Relaxed structures from a DFT study of these cases:
- Al on In's site with added H near the interface of amorphous Al2O3 on amorphous In3GaZn2O8
- Al on In's site near the interface of amorphous Al2O3 on amorphous In3GaZn2O8

They can include metastable forms and reference structures, such as a clean host or a free molecule. Learned potentials proposed many of the starting structures, and made any amorphous part.

A periodic cell (Al53Ga10HIn29O158Zn20, charge +2, net moment 1 μB), relaxed in r2SCAN:
271
Lattice="11 0 0 0 11 0 0 0 26.1985" pbc="T T T"
O 0.338 10.07 0.211
O 7.533 9.469 0.251
In 8.27 3.509 0.364
In 2.558 3.752 0.645
O 5.558 7.141 0.645
Zn 6.921 0.228 0.822
Zn 3.585 0.352 0.777
O 9.231 5.17 1.033
Ga 5.733 5.248 1.066
In 3.48 7.45 1.115
In 9.396 9.121 1.072
O 5.965 3.189 1.165
O 1.329 7.736 1.175
O 3.854 5.214 1.444
In 0.089 6.039 1.407
Zn 0.057 2.445 1.609
O 9.191 2.241 1.709
O 3.273 9.683 1.741
O 3.288 2.047 1.93
Zn 1.339 9.714 1.957
O 1.045 3.983 2.291
O 5.838 0.12 2.449
O 9.429 7.502 2.403
O 0.87 0.806 2.557
O 8.834 10.543 2.553
Zn 8.452 5.738 2.716
In 5.319 2.136 2.808
O 6.521 5.614 2.789
O 3.941 7.275 3.187
Zn 4.089 5.186 3.441
Ga 10.318 0.129 3.455
Ga 2.325 1.564 3.486
Zn 8.857 2.759 3.509
O 0.561 6.519 3.623
O 0.212 9.459 3.621
In 4.275 9.485 3.568
O 7.158 2 3.949
O 9.425 4.516 4.045
Ga 10.189 7.744 4.097
In 7.256 10.717 4.119
O 4.689 3.529 4.247
O 3.545 0.402 4.292
In 0.631 4.448 4.329
Zn 2.306 7.131 4.29
O 6.127 8.954 4.269
In 6.375 6.9 4.545
O 10.061 1.53 4.583
O 1.758 2.58 4.929
O 2.624 5.292 4.854
O 8.52 7.122 4.994
O 2.879 8.771 5.202
Zn 1.119 9.541 5.365
O 8.824 10.181 5.548
In 6.313 2.916 5.634
O 6.829 5.026 5.775
O 10.827 8.106 5.9
Zn 4.304 0.545 6.047
O 6.335 0.535 5.964
In 8.947 5.024 6.072
O 4.979 6.891 6.136
In 3.13 3.879 6.207
O 0.1 4.843 6.345
In 9.197 1.044 6.416
Zn 1.134 1.625 6.564
O 4.536 2.4 6.672
O 8.114 2.944 6.787
In 8.86 8.4 6.773
O 1.071 10.691 6.877
Zn 0.378 6.58 7.072
In 3.825 8.278 7.056
Zn 5.723 5.562 7.294
O 10.552 2.055 7.573
O 4.331 10.306 7.617
O 9.349 6.445 7.68
O 2.131 2.811 7.789
O 7.105 8.711 7.82
O 1.756 7.787 7.892
In 6.468 10.726 7.893
O 4.144 4.718 8.157
Ga 0.902 9.479 8.222
O 8.424 0.426 8.354
In 4.06 2.575 8.738
In 8 2.495 8.845
O 10.163 9.171 8.853
O 6.042 1.711 8.998
O 6.59 5.661 9.025
In 0.418 3.122 9.116
O 4.356 7.995 9.145
Zn 8.61 5.572 9.249
In 6.531 7.766 9.592
O 9.363 3.843 9.708
O 1.815 9.701 9.835
In 3.961 10.047 9.823
Zn 2.232 7.578 9.861
O 3.416 1.039 10.002
In 9.463 0.007 10.126
O 6.168 9.929 10.103
In 4.638 5.385 10.16
O 10.942 1.395 10.346
O 1.881 3.905 10.388
O 8.468 7.168 10.447
Ga 10.105 8.017 10.371
Zn 1.615 0.535 10.626
O 0.501 6.892 10.597
O 4.637 3.361 10.755
H 6.641 10.379 10.814
O 8.017 1.537 10.901
Zn 5.985 1.88 11.004
O 3.209 6.619 11.255
O 5.795 6.689 11.426
O 9.884 9.495 11.541
Ga 2.985 2.906 11.61
In 9.227 2.902 11.914
In 1.405 5.436 11.908
O 3.772 9.406 11.956
Zn 7.738 6.393 12.161
O 2.152 1.406 12.293
Al 4.471 7.628 12.332
O 10.866 3.976 12.396
O 7.918 4.513 12.544
O 5.357 1.209 12.692
O 2.915 4.239 12.85
O 5.948 8.579 12.909
Zn 5.328 10.358 13.039
O 10.053 1.363 13.293
Ga 9.892 8.97 13.318
O 8.601 7.628 13.445
Ga 0.877 1.427 13.592
In 2.426 9.331 13.592
O 0.59 8.318 13.715
O 3.594 7.481 13.882
O 0.849 5.662 14.018
Al 10.953 4.186 14.134
Ga 5.913 2.051 14.231
O 5.702 3.887 14.214
Al 7.542 4.218 14.254
Zn 3.941 4.641 14.306
O 7.732 2.403 14.409
O 1.376 10.904 14.491
In 7.115 8.494 14.649
O 0.939 2.863 14.733
O 6.361 10.486 14.707
O 9.409 9.919 14.838
O 9.416 4.489 14.962
Al 0.689 7.066 14.975
In 9.16 1.076 15.218
O 7.273 5.707 15.339
O 3.084 9.341 15.63
Al 3.681 7.614 15.793
O 5.25 1.583 15.932
O 4.072 5.765 15.903
Al 8.961 5.924 15.947
O 10.156 7.247 15.863
O 5.625 7.679 15.976
O 1.947 6.88 16.149
Al 1.855 10.497 16.218
Al 6.142 0.083 16.344
O 2.993 3.526 16.302
Al 9.751 8.966 16.339
Al 5.785 5.854 16.419
Al 1.243 2.642 16.508
O 10.391 2.056 16.69
Al 2.372 5.188 16.678
O 8.061 8.508 16.655
O 7.834 0.407 16.794
O 2.062 1.118 16.832
O 0.309 9.7 16.898
Al 4.526 2.884 16.953
O 0.623 4.325 17.02
O 5.744 4.179 17.224
Al 9.784 3.562 17.422
O 5.487 9.847 17.408
O 8.887 5.138 17.52
Al 6.528 8.279 17.524
O 8.045 2.875 17.851
O 3.854 7.748 17.854
O 6.633 6.409 17.98
Al 7.266 4.444 18.132
O 2.598 10.241 18.168
Al 7.92 1.221 18.362
O 4.203 2.023 18.436
O 2.53 5.314 18.431
Al 4.087 9.392 18.366
Al 0.84 9.622 18.642
Al 2.542 1.118 18.681
O 1.424 2.568 18.754
Al 2.711 6.966 18.942
Al 1.106 4.368 19.078
O 1.319 8 19.144
O 6.465 0.608 19.169
O 10.207 3.494 19.204
O 10.142 9.1 19.238
O 6.815 8.554 19.272
O 9.336 0.876 19.368
O 0.807 0.205 19.535
Al 10.893 1.842 19.528
O 0.035 5.752 19.473
Al 7.207 6.82 19.711
O 7.501 4.758 19.883
Al 10.658 7.45 19.886
Al 5.062 1.563 19.954
Al 9.424 5.039 19.989
O 8.925 6.822 20.046
O 4.518 9.376 20.152
Al 6.367 10.01 20.311
Al 9.464 10.342 20.262
O 3.343 0.89 20.381
O 3.423 6.793 20.541
O 1.836 4.297 20.878
O 5.921 6.413 20.886
O 5.889 2.862 20.952
O 7.962 10.224 21.088
O 0.441 1.898 21.262
Al 6.108 4.66 21.33
Al 4.809 7.783 21.311
O 5.553 0.393 21.393
Al 0.951 0.186 21.45
O 2.083 9.83 21.549
Al 3.789 10.514 21.483
Al 2.93 5.495 21.614
O 0.148 7.437 21.614
O 9.805 4.633 21.667
O 10.419 10.377 21.722
O 6.143 8.813 21.984
Al 1.369 3.09 22.084
O 4.338 4.586 22.209
Al 6.46 1.715 22.289
Al 1.704 8.179 22.404
Al 0.082 5.741 22.552
O 3.604 8.249 22.604
O 8.135 2.249 22.689
Al 7.544 9.568 22.673
O 7.16 4.836 22.835
O 1.853 6.308 22.762
O 2.754 2.401 22.998
Al 8.763 4.011 22.963
O 0.65 4.051 23.329
O 3.965 10.907 23.302
O 0.991 0.409 23.431
Al 10.446 9.999 23.431
Al 4.115 3.409 23.523
O 8.971 8.894 23.476
O 7.023 0.067 23.608
O 5.563 2.394 23.691
O 9.86 5.917 23.819
Al 2.627 0.851 23.883
O 0.731 8.797 23.865
O 4.98 6.408 24.106
Al 6.535 5.744 24.249
Al 4.118 7.877 24.232
Al 8.442 1.389 24.25
Al 9.228 7.385 24.444
Al 5.384 10.777 24.371
O 9.804 0.301 24.57
O 9.316 3.374 24.59
O 5.349 9.075 24.837
O 7.53 7.104 24.854
Al 0.04 3.868 24.953
O 3.983 3.39 25.305
Al 0.499 0.614 25.365
O 2.785 8.016 25.358
O 2.32 0.625 25.561
Al 5.66 2.584 25.604
O 6.574 4.584 25.588
Al 0.997 8.405 25.636
O 7.43 1.77 25.668
O 5.159 0.756 25.84
O 10.242 7.772 25.829
Al 6.519 8.192 25.843
O 0.426 2.341 25.852
O 1 4.955 25.973

A periodic cell (Al53Ga10HIn29O158Zn20, charge +2, net moment 1 μB), relaxed in r2SCAN:
271
Lattice="11 0 0 0 11 0 0 0 26.1985" pbc="T T T"
O 0.364 10.111 0.207
In 8.294 3.512 0.312
O 7.53 9.456 0.254
In 2.549 3.753 0.629
O 5.572 7.113 0.637
Zn 3.574 0.371 0.786
Zn 6.906 0.204 0.851
O 9.249 5.167 1.037
Ga 5.729 5.222 1.071
In 3.495 7.453 1.118
In 9.4 9.157 1.088
O 5.956 3.176 1.169
O 1.347 7.762 1.19
O 3.849 5.21 1.446
In 0.101 6.066 1.415
Zn 0.057 2.466 1.596
O 9.184 2.294 1.728
O 3.271 9.7 1.741
O 3.279 2.063 1.937
Zn 1.335 9.739 1.961
O 1.04 3.995 2.295
O 9.396 7.519 2.405
O 5.824 0.132 2.469
O 8.811 10.602 2.531
O 0.851 0.832 2.57
Zn 8.442 5.744 2.707
In 5.304 2.148 2.826
O 6.516 5.603 2.789
O 3.932 7.282 3.191
Zn 4.058 5.189 3.438
Ga 10.297 0.146 3.468
Ga 2.317 1.579 3.49
Zn 8.827 2.767 3.533
O 0.535 6.536 3.618
O 0.182 9.473 3.605
In 4.249 9.499 3.578
O 7.133 2.002 3.983
O 9.405 4.525 4.044
Ga 10.153 7.754 4.098
In 7.225 10.725 4.145
O 3.551 0.428 4.295
O 4.671 3.545 4.263
In 0.609 4.461 4.323
Zn 2.285 7.148 4.288
O 6.104 8.961 4.263
In 6.34 6.904 4.53
O 10.034 1.54 4.605
O 2.596 5.305 4.845
O 1.746 2.597 4.931
O 8.482 7.119 4.991
O 2.835 8.797 5.196
Zn 1.072 9.55 5.367
O 8.824 10.164 5.505
In 6.288 2.919 5.67
O 6.798 5.031 5.786
O 10.787 8.112 5.887
O 6.355 0.533 6.038
Zn 4.313 0.526 6.061
In 8.92 5.044 6.067
O 4.923 6.913 6.106
In 3.126 3.897 6.197
O 0.079 4.86 6.337
In 9.145 1.009 6.419
Zn 1.103 1.656 6.543
O 4.495 2.389 6.668
O 8.123 2.964 6.779
In 8.815 8.402 6.777
O 0.914 10.734 6.854
Zn 0.352 6.597 7.078
In 3.775 8.287 7.072
Zn 5.712 5.643 7.292
O 10.51 2.158 7.505
O 4.241 10.317 7.624
O 9.337 6.456 7.67
O 2.091 2.824 7.795
O 7.069 8.714 7.811
O 1.704 7.815 7.874
In 6.41 10.727 8.013
O 4.137 4.719 8.116
Ga 0.857 9.499 8.208
O 8.408 0.46 8.359
In 4.046 2.612 8.732
In 7.998 2.532 8.838
O 10.127 9.187 8.855
O 6.028 1.79 8.969
O 6.568 5.771 9.008
In 0.396 3.13 9.137
Zn 8.553 5.636 9.244
O 4.243 7.925 9.158
O 9.359 3.898 9.694
In 6.478 7.928 9.672
O 1.819 9.753 9.774
Zn 2.291 7.595 9.892
In 3.963 10.078 9.869
O 3.363 1.141 10.095
In 4.68 5.404 10.119
O 6.057 10.031 10.093
In 9.332 10.99 10.179
O 10.866 1.37 10.26
O 1.888 3.812 10.446
O 8.462 7.227 10.445
Ga 10.118 8.033 10.362
Zn 1.51 0.491 10.613
O 0.527 6.912 10.567
O 4.644 3.394 10.772
O 8.004 1.598 10.893
Zn 5.983 1.779 10.956
O 3.193 6.441 11.293
O 5.784 6.701 11.419
Ga 3.041 2.693 11.524
O 9.942 9.513 11.555
In 1.384 5.39 11.834
In 9.182 2.97 11.894
O 3.569 9.186 11.876
Zn 7.709 6.462 12.14
O 2.05 1.308 12.304
Al 4.489 7.63 12.335
O 10.866 3.975 12.376
O 7.928 4.582 12.523
O 5.266 1.288 12.679
O 5.872 8.649 12.933
Zn 5.599 10.465 12.911
O 2.942 3.935 13.033
O 9.979 1.432 13.312
Ga 9.905 8.955 13.324
O 8.588 7.65 13.449
In 2.396 9.405 13.524
Ga 0.786 1.378 13.613
H 2.381 3.525 13.736
O 0.621 8.286 13.683
O 3.75 7.155 13.893
Zn 4.134 5.185 14.036
O 0.928 5.621 13.967
O 5.677 4.037 14.131
Al 10.94 4.191 14.116
Ga 5.819 2.192 14.192
Al 7.535 4.283 14.226
O 7.654 2.475 14.406
O 1.324 10.883 14.517
In 7.073 8.515 14.623
O 1.02 2.89 14.669
O 6.525 10.561 14.689
O 9.471 9.937 14.834
O 9.42 4.531 14.916
Al 0.727 7.031 14.936
In 9.048 1.078 15.204
O 7.282 5.722 15.356
O 3.063 9.264 15.521
O 10.193 7.23 15.821
Al 3.705 7.564 15.823
O 5.237 1.614 15.887
Al 8.971 5.938 15.946
O 4.097 5.727 16.01
O 5.637 7.672 15.992
O 1.967 6.835 16.123
Al 1.86 10.448 16.218
Al 6.161 0.117 16.301
Al 9.779 8.948 16.305
O 2.962 3.482 16.366
Al 1.254 2.631 16.499
Al 5.81 5.838 16.459
O 10.386 2.081 16.602
O 8.095 8.485 16.631
Al 2.415 5.157 16.685
O 7.833 0.417 16.832
O 2.034 1.082 16.821
O 0.329 9.653 16.909
Al 4.524 2.888 16.952
O 0.614 4.309 17.024
O 5.78 4.149 17.241
Al 9.812 3.553 17.432
O 5.5 9.867 17.369
O 8.9 5.12 17.503
Al 6.565 8.293 17.508
O 3.85 7.76 17.845
O 8.081 2.857 17.885
O 6.658 6.407 17.994
Al 7.3 4.42 18.144
O 2.618 10.213 18.129
Al 7.933 1.21 18.399
O 4.218 1.981 18.417
O 2.526 5.312 18.441
Al 4.123 9.396 18.364
Al 0.848 9.6 18.649
Al 2.543 1.095 18.664
O 1.43 2.55 18.753
Al 2.724 6.963 18.941
Al 1.11 4.358 19.079
O 6.482 0.589 19.206
O 10.223 3.482 19.227
O 1.332 7.986 19.161
O 6.833 8.564 19.259
O 10.159 9.087 19.265
O 9.36 0.86 19.388
O 0.838 0.188 19.536
Al 10.916 1.829 19.544
O 0.038 5.737 19.499
Al 7.225 6.827 19.708
Al 5.061 1.537 19.945
O 7.524 4.737 19.895
Al 10.672 7.438 19.912
Al 9.436 5.032 20.028
O 8.934 6.815 20.068
O 4.536 9.367 20.152
Al 6.385 9.998 20.33
Al 9.478 10.326 20.283
O 3.356 0.86 20.371
O 3.451 6.781 20.531
O 5.89 2.849 20.936
O 1.857 4.282 20.871
O 5.942 6.404 20.88
O 7.978 10.21 21.114
O 0.461 1.885 21.273
Al 6.116 4.652 21.316
Al 4.823 7.767 21.308
O 5.553 0.374 21.419
Al 0.97 0.173 21.456
Al 3.797 10.492 21.498
Al 2.952 5.481 21.601
O 0.166 7.425 21.633
O 2.094 9.816 21.561
O 9.789 4.644 21.725
O 10.438 10.373 21.737
O 6.164 8.787 21.976
Al 1.399 3.08 22.083
O 4.36 4.571 22.197
Al 6.431 1.718 22.271
Al 1.721 8.16 22.414
Al 0.134 5.741 22.572
O 3.63 8.25 22.602
O 8.124 2.162 22.703
Al 7.567 9.514 22.683
O 7.166 4.789 22.827
O 1.908 6.303 22.762
Al 8.729 3.893 22.93
O 2.787 2.384 22.981
O 0.7 4.05 23.322
O 3.963 10.886 23.327
Al 10.477 9.987 23.444
O 1.001 0.407 23.45
Al 4.129 3.406 23.523
O 9.005 8.867 23.484
O 5.573 2.379 23.693
O 7.029 10.986 23.654
Al 2.638 0.858 23.895
O 10.07 5.957 23.947
O 0.758 8.79 23.88
O 5.012 6.386 24.089
Al 8.357 1.23 24.247
Al 6.563 5.715 24.244
Al 4.129 7.843 24.229
Al 5.376 10.734 24.393
Al 9.285 7.379 24.479
O 9.802 0.28 24.574
O 9.302 3.474 24.574
O 7.572 7.07 24.848
O 5.361 9.033 24.841
Al 0.01 3.999 24.926
O 3.994 3.389 25.302
Al 0.491 0.671 25.361
O 2.804 8.007 25.363
O 2.315 0.717 25.579
Al 5.661 2.569 25.613
O 6.579 4.561 25.587
O 7.438 1.748 25.674
Al 1.017 8.425 25.652
O 5.16 0.738 25.847
O 0.373 2.408 25.834
Al 6.543 8.158 25.84
O 10.252 7.818 25.878
O 1.03 4.999 25.988

A periodic cell (Al53Ga10HIn29O158Zn20, charge +2, net moment 1 μB), relaxed in r2SCAN:
271
Lattice="11 0 0 0 11 0 0 0 26.1985" pbc="T T T"
O 0.339 10.077 0.217
O 7.539 9.478 0.253
In 8.27 3.513 0.39
In 2.564 3.771 0.635
O 5.569 7.162 0.651
Zn 6.919 0.233 0.811
Zn 3.594 0.354 0.766
O 9.22 5.185 1.043
Ga 5.745 5.269 1.058
In 3.489 7.466 1.109
In 9.399 9.129 1.073
O 5.987 3.201 1.166
O 1.334 7.741 1.174
O 3.865 5.23 1.435
In 0.079 6.056 1.397
Zn 0.07 2.459 1.61
O 9.207 2.25 1.734
O 3.273 9.696 1.747
O 3.305 2.054 1.917
Zn 1.337 9.715 1.958
O 1.056 4.004 2.282
O 9.415 7.521 2.422
O 5.848 0.117 2.454
O 0.871 0.82 2.568
O 8.844 10.542 2.571
Zn 8.446 5.748 2.728
In 5.336 2.139 2.801
O 6.511 5.629 2.799
O 3.938 7.29 3.191
Zn 4.111 5.199 3.425
Ga 10.328 0.132 3.47
Ga 2.348 1.566 3.464
Zn 8.885 2.744 3.544
O 0.547 6.542 3.629
O 0.226 9.466 3.632
In 4.269 9.49 3.573
O 7.17 1.989 3.952
O 9.439 4.519 4.043
Ga 10.17 7.768 4.119
In 7.255 10.701 4.125
O 4.695 3.533 4.237
O 3.56 0.412 4.299
In 0.638 4.479 4.314
Zn 2.291 7.154 4.27
O 6.105 8.957 4.31
O 10.054 1.49 4.648
In 6.375 6.896 4.577
O 2.639 5.319 4.837
O 1.77 2.604 4.887
O 8.509 7.122 5.026
O 2.884 8.767 5.226
Zn 1.123 9.536 5.386
In 6.331 2.909 5.632
O 8.796 10.125 5.562
O 6.838 4.994 5.761
O 10.815 8.117 5.913
Zn 4.354 0.549 6.045
O 6.405 0.568 6.027
In 8.955 5.043 6.065
In 3.15 3.891 6.164
O 0.112 4.851 6.346
O 5.095 6.883 6.257
In 9.077 0.992 6.441
Zn 1.109 1.644 6.461
O 4.53 2.416 6.657
O 8.199 2.977 6.769
In 8.834 8.403 6.844
O 0.937 10.742 6.86
Zn 0.382 6.594 7.078
In 3.844 8.253 7.076
O 10.535 2.165 7.44
Zn 5.816 5.491 7.374
O 4.302 10.312 7.584
O 2.077 2.813 7.728
O 9.349 6.453 7.68
O 1.741 7.811 7.885
O 7.118 8.764 7.979
In 6.431 10.784 8.023
O 4.114 4.736 8.142
Ga 0.841 9.488 8.198
O 8.373 0.579 8.384
In 4.005 2.606 8.725
O 10.102 9.174 8.812
O 5.956 1.732 8.94
In 7.779 2.812 8.858
O 6.781 4.881 8.985
In 0.416 3.181 9.106
O 4.339 7.988 9.151
Zn 8.604 5.63 9.266
O 9.459 3.895 9.685
In 6.47 8.102 9.847
O 1.771 9.723 9.784
In 3.904 10.101 9.77
Zn 2.237 7.609 9.882
O 3.305 1.108 9.992
In 4.669 5.325 10.127
In 9.295 0.086 10.17
O 10.89 1.387 10.189
Ga 10.078 8.049 10.348
O 6.017 10.146 10.258
O 1.918 3.88 10.36
O 8.404 7.21 10.438
Zn 1.514 0.508 10.601
O 0.483 6.931 10.607
O 4.658 3.329 10.779
Zn 5.976 1.744 10.923
O 7.985 1.697 10.863
O 3.212 6.551 11.23
O 5.793 6.649 11.308
O 9.831 9.532 11.519
Ga 2.988 2.809 11.561
In 9.261 2.998 11.822
O 3.674 9.305 11.84
In 1.468 5.423 11.892
Zn 7.712 6.425 12.184
O 2.074 1.351 12.26
Al 4.431 7.601 12.312
O 10.896 4.023 12.373
Zn 5.493 10.291 12.376
O 7.864 4.516 12.528
O 5.329 1.149 12.616
O 2.952 4.144 12.824
O 5.937 8.538 12.854
H 5.497 3.804 13.01
O 10.02 1.427 13.272
Ga 9.895 8.958 13.295
O 8.571 7.648 13.47
Ga 0.842 1.412 13.59
In 2.468 9.379 13.566
O 0.602 8.332 13.681
O 3.555 7.489 13.858
O 5.621 3.708 13.97
O 0.926 5.649 14.024
Al 10.984 4.197 14.115
Ga 6.026 1.636 14.233
Al 7.61 4.158 14.241
O 7.703 2.389 14.493
Zn 3.714 4.391 14.467
O 1.361 10.905 14.497
In 7.047 8.652 14.582
O 0.957 2.862 14.716
O 6.455 10.701 14.712
O 9.424 9.935 14.81
O 9.417 4.518 14.876
Al 0.713 7.081 14.942
In 9.171 1.06 15.227
O 7.218 5.598 15.297
O 3.078 9.341 15.622
Al 3.671 7.609 15.74
O 10.16 7.245 15.812
O 4.056 5.748 15.858
Al 8.926 5.949 15.872
O 5.623 7.68 15.923
O 5.282 1.595 15.982
O 1.942 6.898 16.154
Al 1.855 10.495 16.218
O 3.014 3.534 16.267
Al 9.748 8.96 16.301
Al 6.202 0.109 16.427
Al 5.762 5.864 16.383
Al 1.219 2.635 16.502
O 8.045 8.497 16.58
O 10.388 2.083 16.673
Al 2.335 5.211 16.69
O 2.056 1.125 16.834
O 7.905 0.389 16.859
O 0.299 9.701 16.892
Al 4.535 2.873 16.982
O 0.636 4.332 16.982
O 5.737 4.181 17.183
Al 9.785 3.583 17.424
O 8.879 5.146 17.441
O 5.494 9.829 17.381
Al 6.53 8.264 17.486
O 3.871 7.731 17.849
O 8.047 2.891 17.854
O 6.634 6.407 17.939
Al 7.268 4.467 18.093
O 2.603 10.241 18.155
Al 4.089 9.381 18.343
Al 7.939 1.247 18.398
O 2.534 5.312 18.434
O 4.181 2.044 18.463
Al 0.838 9.623 18.637
Al 2.525 1.115 18.695
O 1.423 2.588 18.75
Al 2.72 6.97 18.945
O 6.45 0.619 19.139
Al 1.114 4.384 19.111
O 1.33 8.007 19.14
O 10.209 3.511 19.197
O 6.819 8.552 19.237
O 10.154 9.111 19.249
O 9.346 0.903 19.403
O 0.033 5.764 19.447
O 0.821 0.222 19.522
Al 10.9 1.862 19.538
Al 7.211 6.822 19.689
O 7.503 4.774 19.849
Al 10.668 7.456 19.903
Al 5.055 1.565 19.97
Al 9.43 5.061 19.987
O 8.924 6.833 20.03
O 4.522 9.376 20.134
Al 6.367 10.002 20.292
Al 9.472 10.351 20.267
O 3.336 0.885 20.394
O 3.421 6.795 20.549
O 1.841 4.316 20.893
O 5.922 6.415 20.864
O 5.901 2.863 20.956
O 7.961 10.228 21.069
O 0.459 1.911 21.261
Al 6.115 4.665 21.323
Al 4.813 7.785 21.298
Al 0.961 0.196 21.45
O 5.562 0.393 21.38
O 2.075 9.827 21.545
Al 3.786 10.495 21.484
Al 2.932 5.514 21.647
O 0.146 7.444 21.619
O 9.819 4.651 21.658
O 10.418 10.408 21.726
O 6.153 8.813 21.965
Al 1.374 3.104 22.093
O 4.353 4.596 22.213
Al 6.481 1.71 22.295
Al 1.69 8.164 22.394
Al 0.1 5.774 22.545
O 3.615 8.274 22.59
O 8.15 2.281 22.69
Al 7.546 9.582 22.66
O 7.167 4.858 22.829
O 1.878 6.314 22.811
O 2.762 2.418 23.006
Al 8.787 4.059 22.973
O 0.639 4.055 23.332
O 3.973 10.919 23.298
O 1.001 0.423 23.43
Al 10.446 10.008 23.428
Al 4.129 3.418 23.522
O 8.968 8.908 23.478
O 7.024 0.088 23.586
O 5.574 2.4 23.692
O 9.843 5.906 23.809
Al 2.636 0.862 23.879
O 0.729 8.809 23.869
O 4.984 6.429 24.114
Al 6.536 5.758 24.244
Al 4.117 7.898 24.22
Al 8.484 1.448 24.255
Al 9.233 7.39 24.434
Al 5.395 10.795 24.36
O 9.815 0.318 24.571
O 9.318 3.37 24.602
O 5.358 9.091 24.827
O 7.535 7.113 24.853
Al 0.045 3.871 24.955
O 3.996 3.4 25.307
Al 0.509 0.62 25.361
O 2.795 8.045 25.362
O 2.328 0.627 25.558
Al 5.674 2.596 25.6
O 6.58 4.597 25.585
Al 1.002 8.415 25.631
O 7.443 1.78 25.671
O 5.172 0.765 25.84
O 10.245 7.769 25.83
Al 6.524 8.205 25.834
O 0.44 2.348 25.857
O 0.995 4.966 25.973
